Relaxed structures from a DFT study of SiHOCH(CH2N(CH3)2)(CH3) adsorbed on Ni/Si-terminated NiSi(111)

They can include metastable forms and reference structures, such as a clean host or a free molecule. Learned potentials proposed many of the starting structures, and made any amorphous part.

A slab (C5H13NNi42OSi49), relaxed in rev-vdW-DF2 with the first 51 atoms held:
111
Lattice="12.2077 0 0 -3.6401 9.4845 0 0 0 27.5" pbc="T T F"
Si 10.925 0.632 6
Si 5.643 3.794 6
Si 0.36 6.955 6
Ni 10.224 2.833 6.214
Ni 4.942 5.995 6.214
Ni -0.341 9.156 6.214
Si 5.426 0.475 6.349
Si 0.144 3.637 6.349
Si 7.069 6.798 6.349
Si 1.746 1.488 6.425
Si 8.671 4.65 6.425
Si 3.389 7.811 6.425
Ni 3.874 2.291 6.56
Ni -1.409 5.453 6.56
Ni 5.516 8.614 6.56
Si 8.455 1.331 6.774
Si 3.172 4.492 6.774
Si -2.11 7.654 6.774
Ni 6.365 2.25 7.511
Ni 1.083 5.412 7.511
Ni 8.008 8.573 7.511
Ni -0.119 1.743 7.78
Ni 6.806 4.905 7.78
Ni 1.523 8.066 7.78
Si 9.998 2.662 8.517
Si 4.716 5.824 8.517
Si -0.567 8.985 8.517
Ni 2.372 1.702 8.731
Ni 9.297 4.863 8.731
Ni 4.015 8.025 8.731
Si 6.102 0.357 8.942
Si 4.499 2.505 8.866
Si 0.82 3.518 8.942
Si -0.783 5.667 8.866
Si 7.745 6.68 8.942
Si 6.142 8.828 8.866
Ni 8.229 1.16 9.077
Ni 2.947 4.321 9.077
Ni -2.336 7.483 9.077
Si 0.603 0.2 9.291
Si 7.528 3.361 9.291
Si 2.246 6.522 9.291
Ni 10.721 1.119 10.028
Ni 5.438 4.28 10.028
Ni 0.156 7.441 10.028
Ni 4.236 0.612 10.296
Ni -1.046 3.773 10.296
Ni 5.879 6.934 10.296
Si 2.147 1.531 11.033
Si 9.072 4.692 11.033
Si 3.789 7.854 11.033
Ni 6.717 0.579 11.245
Ni 1.448 3.704 11.214
Ni 8.378 6.899 11.264
Si 8.864 1.315 11.418
Si 3.571 4.484 11.433
Si -1.697 7.69 11.439
Si 5.139 2.381 11.474
Si -0.092 5.531 11.454
Si 6.867 8.691 11.524
Ni 0.428 0.041 11.639
Ni 7.301 3.167 11.579
Ni 2.032 6.324 11.587
Si -0.348 2.235 11.748
Si 1.373 8.543 11.744
Si 6.596 5.383 11.772
Ni 9.74 3.122 12.525
Ni 4.491 6.279 12.54
Ni -0.743 9.455 12.605
Ni -1.968 5.727 12.784
Ni 4.999 8.883 12.87
Ni 3.234 2.531 13.005
Si 6.609 0.197 13.618
Si 1.214 3.549 13.571
Si 8.181 6.448 13.595
Ni 5.756 2.476 13.654
Ni 0.436 5.687 13.727
Ni 7.5 8.802 13.842
Si 1.353 1.038 13.858
Ni -0.63 1.969 13.911
Si 7.879 3.191 13.943
Ni 1.184 8.139 13.927
Si 4.229 4.386 14.03
Ni 6.419 4.98 13.965
Si 2.598 6.333 13.962
Si -1.001 7.489 13.977
Si 9.475 1.2 14.054
Si 4.348 0.855 14.294
Si -1.195 4.139 14.279
Si 5.843 7.202 14.268
Si -2.907 8.206 15.139
O 1.563 0.382 15.579
H 2.914 2.695 16.21
N 4.214 1.051 16.426
H 5.371 2.838 16.429
H 6.32 1.33 16.483
H 0.415 2.748 16.619
H 9.168 7.716 16.563
H -0.149 8.543 16.686
H 1.608 8.735 16.787
C 1.714 1.014 16.876
C 3.005 1.815 16.87
C 5.413 1.826 16.852
C 0.649 9.193 17.06
H -0.404 1.285 17.204
C 0.523 1.871 17.272
H 1.796 0.169 17.581
H 3.184 2.18 17.898
H 5.434 1.874 17.955
H 0.583 9.299 18.157
H 0.646 2.213 18.311

A slab (C5H13NNi42OSi49), relaxed in rev-vdW-DF2 with the first 51 atoms held:
111
Lattice="12.2077 0 0 -3.6401 9.4845 0 0 0 27.5" pbc="T T F"
Si 10.925 0.632 6
Si 5.643 3.794 6
Si 0.36 6.955 6
Ni 10.224 2.833 6.214
Ni 4.942 5.995 6.214
Ni -0.341 9.156 6.214
Si 5.426 0.475 6.349
Si 0.144 3.637 6.349
Si 7.069 6.798 6.349
Si 1.746 1.488 6.425
Si 8.671 4.65 6.425
Si 3.389 7.811 6.425
Ni 3.874 2.291 6.56
Ni -1.409 5.453 6.56
Ni 5.516 8.614 6.56
Si 8.455 1.331 6.774
Si 3.172 4.492 6.774
Si -2.11 7.654 6.774
Ni 6.365 2.25 7.511
Ni 1.083 5.412 7.511
Ni 8.008 8.573 7.511
Ni -0.119 1.743 7.78
Ni 6.806 4.905 7.78
Ni 1.523 8.066 7.78
Si 9.998 2.662 8.517
Si 4.716 5.824 8.517
Si -0.567 8.985 8.517
Ni 2.372 1.702 8.731
Ni 9.297 4.863 8.731
Ni 4.015 8.025 8.731
Si 6.102 0.357 8.942
Si 4.499 2.505 8.866
Si 0.82 3.518 8.942
Si -0.783 5.667 8.866
Si 7.745 6.68 8.942
Si 6.142 8.828 8.866
Ni 8.229 1.16 9.077
Ni 2.947 4.321 9.077
Ni -2.336 7.483 9.077
Si 0.603 0.2 9.291
Si 7.528 3.361 9.291
Si 2.246 6.522 9.291
Ni 10.721 1.119 10.028
Ni 5.438 4.28 10.028
Ni 0.156 7.441 10.028
Ni 4.236 0.612 10.296
Ni -1.046 3.773 10.296
Ni 5.879 6.934 10.296
Si 2.147 1.531 11.033
Si 9.072 4.692 11.033
Si 3.789 7.854 11.033
Ni 1.436 3.733 11.226
Ni 8.39 6.893 11.211
Ni 6.703 0.563 11.258
Si 8.85 1.324 11.419
Si 5.16 2.395 11.42
Si 3.537 4.537 11.382
Si -1.685 7.672 11.43
Si -0.074 5.536 11.526
Si 6.797 8.676 11.515
Ni 0.369 0.009 11.583
Ni 7.311 3.171 11.582
Ni 2.051 6.378 11.643
Si -0.318 2.224 11.778
Si 6.671 5.4 11.761
Si 1.288 8.547 11.774
Ni 9.784 3.115 12.512
Ni 4.552 6.236 12.524
Ni -0.836 9.475 12.612
Ni 3.296 2.631 12.831
Ni -1.961 5.744 12.865
Ni 4.886 8.872 12.935
Si 6.504 0.353 13.601
Si 1.235 3.401 13.573
Si 8.207 6.614 13.595
Ni 5.783 2.517 13.652
Ni 7.311 8.813 13.744
Si 4.363 4.311 13.919
Ni 6.51 4.999 13.948
Ni 0.444 5.638 13.867
Si 3.211 7.393 13.932
Si -2.769 9.461 13.939
Si 9.511 1.242 14.038
Ni -0.499 1.836 13.97
Si 7.933 3.201 13.956
Si -1.097 7.533 14.037
Ni 1.065 8.247 13.957
Si 4.148 1.03 14.234
Si -1.138 4.023 14.295
Si 5.866 7.173 14.445
Si 2.113 5.88 15.296
O 3.429 4.539 15.496
H 1.909 2.142 16.142
H 5.509 2.787 16.18
N 3.903 1.419 16.315
H 2.062 0.4 16.471
H 0.555 8.824 16.627
H 5.678 0.329 16.741
C 2.474 1.391 16.709
C 4.584 2.684 16.773
C 3.837 4.019 16.815
H 1.967 6.118 16.779
C 4.609 0.291 16.991
H 5.7 5.121 16.985
H 2.889 3.915 17.367
C 4.737 5.036 17.509
H 4.262 6.025 17.507
H 2.377 1.571 17.794
H 4.876 2.512 17.825
H 4.472 0.377 18.082
H 4.917 4.736 18.552

A slab (C5H13NNi42OSi49), relaxed in rev-vdW-DF2 with the first 51 atoms held:
111
Lattice="12.2077 0 0 -3.6401 9.4845 0 0 0 27.5" pbc="T T F"
Si 10.925 0.632 6
Si 5.643 3.794 6
Si 0.36 6.955 6
Ni 10.224 2.833 6.214
Ni 4.942 5.995 6.214
Ni -0.341 9.156 6.214
Si 5.426 0.475 6.349
Si 0.144 3.637 6.349
Si 7.069 6.798 6.349
Si 1.746 1.488 6.425
Si 8.671 4.65 6.425
Si 3.389 7.811 6.425
Ni 3.874 2.291 6.56
Ni -1.409 5.453 6.56
Ni 5.516 8.614 6.56
Si 8.455 1.331 6.774
Si 3.172 4.492 6.774
Si -2.11 7.654 6.774
Ni 6.365 2.25 7.511
Ni 1.083 5.412 7.511
Ni 8.008 8.573 7.511
Ni -0.119 1.743 7.78
Ni 6.806 4.905 7.78
Ni 1.523 8.066 7.78
Si 9.998 2.662 8.517
Si 4.716 5.824 8.517
Si -0.567 8.985 8.517
Ni 2.372 1.702 8.731
Ni 9.297 4.863 8.731
Ni 4.015 8.025 8.731
Si 6.102 0.357 8.942
Si 4.499 2.505 8.866
Si 0.82 3.518 8.942
Si -0.783 5.667 8.866
Si 7.745 6.68 8.942
Si 6.142 8.828 8.866
Ni 8.229 1.16 9.077
Ni 2.947 4.321 9.077
Ni -2.336 7.483 9.077
Si 0.603 0.2 9.291
Si 7.528 3.361 9.291
Si 2.246 6.522 9.291
Ni 10.721 1.119 10.028
Ni 5.438 4.28 10.028
Ni 0.156 7.441 10.028
Ni 4.236 0.612 10.296
Ni -1.046 3.773 10.296
Ni 5.879 6.934 10.296
Si 2.147 1.531 11.033
Si 9.072 4.692 11.033
Si 3.789 7.854 11.033
Ni 6.724 0.546 11.232
Ni 8.375 6.879 11.213
Ni 1.422 3.731 11.269
Si 8.872 1.355 11.435
Si 3.58 4.504 11.438
Si -1.698 7.646 11.432
Si 5.178 2.367 11.46
Si -0.108 5.538 11.507
Ni 2.03 6.315 11.549
Si 6.803 8.685 11.495
Ni 7.311 3.163 11.569
Ni -3.265 9.481 11.575
Si -0.348 2.199 11.747
Si 6.636 5.391 11.789
Si 1.296 8.545 11.8
Ni -0.815 9.469 12.544
Ni 9.773 3.161 12.621
Ni 4.507 6.29 12.572
Ni 3.294 2.603 12.81
Ni 4.906 8.927 12.87
Ni -1.931 5.764 12.951
Si 6.521 0.335 13.616
Si 1.242 3.234 13.593
Si 8.206 6.602 13.609
Ni 5.701 2.544 13.704
Si 2.657 6.903 13.706
Ni 7.349 8.837 13.721
Ni 0.688 5.585 13.783
Si 0.904 0.054 13.945
Ni -0.551 1.836 13.946
Si 7.826 3.199 13.903
Si 9.462 1.223 14.033
Ni 6.442 5.033 13.987
Si -1.097 7.599 14.026
Ni 1.029 8.338 14.03
Si 4.261 4.374 14.068
Si 4.117 1.021 14.28
Si -1.005 4.103 14.303
Si 5.855 7.223 14.3
Si 2.357 4.952 15.374
H 8.885 4.582 16.145
O 1.837 3.534 16.171
H 9.33 2.862 16.399
N -1.243 4.22 16.397
H -0.499 2.252 16.544
H -1.725 6.273 16.478
H 0.015 5.933 16.599
H 2.571 5.867 16.561
C 9.541 3.897 16.7
C -0.98 5.59 16.907
C -0.404 3.191 17.118
C 1.076 3.488 17.37
H 1.56 1.403 17.703
H 9.362 4.01 17.782
H 1.183 4.448 17.913
H -1.066 5.595 18.006
H -0.878 3.044 18.105
C 1.651 2.365 18.232
H 2.716 2.556 18.411
H 1.136 2.292 19.201

A slab (C5H13NNi42OSi49), relaxed in rev-vdW-DF2 with the first 51 atoms held:
111
Lattice="12.2077 0 0 -3.6401 9.4845 0 0 0 27.5" pbc="T T F"
Si 10.925 0.632 6
Si 5.643 3.794 6
Si 0.36 6.955 6
Ni 10.224 2.833 6.214
Ni 4.942 5.995 6.214
Ni -0.341 9.156 6.214
Si 5.426 0.475 6.349
Si 0.144 3.637 6.349
Si 7.069 6.798 6.349
Si 1.746 1.488 6.425
Si 8.671 4.65 6.425
Si 3.389 7.811 6.425
Ni 3.874 2.291 6.56
Ni -1.409 5.453 6.56
Ni 5.516 8.614 6.56
Si 8.455 1.331 6.774
Si 3.172 4.492 6.774
Si -2.11 7.654 6.774
Ni 6.365 2.25 7.511
Ni 1.083 5.412 7.511
Ni 8.008 8.573 7.511
Ni -0.119 1.743 7.78
Ni 6.806 4.905 7.78
Ni 1.523 8.066 7.78
Si 9.998 2.662 8.517
Si 4.716 5.824 8.517
Si -0.567 8.985 8.517
Ni 2.372 1.702 8.731
Ni 9.297 4.863 8.731
Ni 4.015 8.025 8.731
Si 6.102 0.357 8.942
Si 4.499 2.505 8.866
Si 0.82 3.518 8.942
Si -0.783 5.667 8.866
Si 7.745 6.68 8.942
Si 6.142 8.828 8.866
Ni 8.229 1.16 9.077
Ni 2.947 4.321 9.077
Ni -2.336 7.483 9.077
Si 0.603 0.2 9.291
Si 7.528 3.361 9.291
Si 2.246 6.522 9.291
Ni 10.721 1.119 10.028
Ni 5.438 4.28 10.028
Ni 0.156 7.441 10.028
Ni 4.236 0.612 10.296
Ni -1.046 3.773 10.296
Ni 5.879 6.934 10.296
Si 2.147 1.531 11.033
Si 9.072 4.692 11.033
Si 3.789 7.854 11.033
Ni 8.385 6.891 11.2
Ni 6.7 0.556 11.287
Ni 1.422 3.726 11.335
Si 8.857 1.327 11.414
Si 5.186 2.394 11.396
Si 3.552 4.532 11.405
Si -1.686 7.697 11.428
Si -0.116 5.532 11.466
Si 6.811 8.683 11.503
Ni 0.379 0.01 11.576
Ni 7.33 3.178 11.577
Ni 2.02 6.34 11.593
Si -0.34 2.21 11.794
Si 6.629 5.408 11.775
Si 1.288 8.545 11.771
Ni 9.785 3.136 12.512
Ni 2.795 0.005 12.633
Ni 4.472 6.271 12.649
Ni 3.341 2.606 12.803
Ni -2.014 5.792 12.82
Ni 4.918 8.921 12.864
Ni 5.838 2.483 13.6
Si 8.201 6.691 13.587
Si 6.529 0.225 13.661
Si 1.297 3.225 13.735
Ni 0.413 5.782 13.7
Ni 7.31 8.878 13.749
Si 0.854 0.074 13.945
Si 7.94 3.219 13.947
Si 2.592 6.742 13.899
Si 9.465 1.253 14.036
Ni -0.556 1.887 14.01
Si 4.448 4.254 13.955
Ni 6.543 5.031 13.966
Ni 1.003 8.297 13.96
Si -1.157 7.564 14.052
Si 4.225 1.046 14.237
Si -1.113 4.114 14.2
Si 5.845 7.222 14.334
Si 1.935 4.892 15.264
O 3.653 4.283 15.613
H 5.754 2.545 16.231
N 4.074 1.277 16.341
H 2.103 2.09 16.278
H 2.2 0.324 16.487
H 0.637 8.651 16.518
H 5.805 0.081 16.663
H 1.522 4.957 16.709
C 2.654 1.282 16.777
C 4.84 2.47 16.844
C 4.739 0.076 16.929
C 4.141 3.821 16.912
H 5.995 4.949 16.895
H 3.229 3.749 17.529
C 5.083 4.858 17.505
H 4.592 5.84 17.527
H 2.594 1.396 17.873
H 5.141 2.245 17.884
H 4.623 0.103 18.026
H 5.363 4.58 18.532
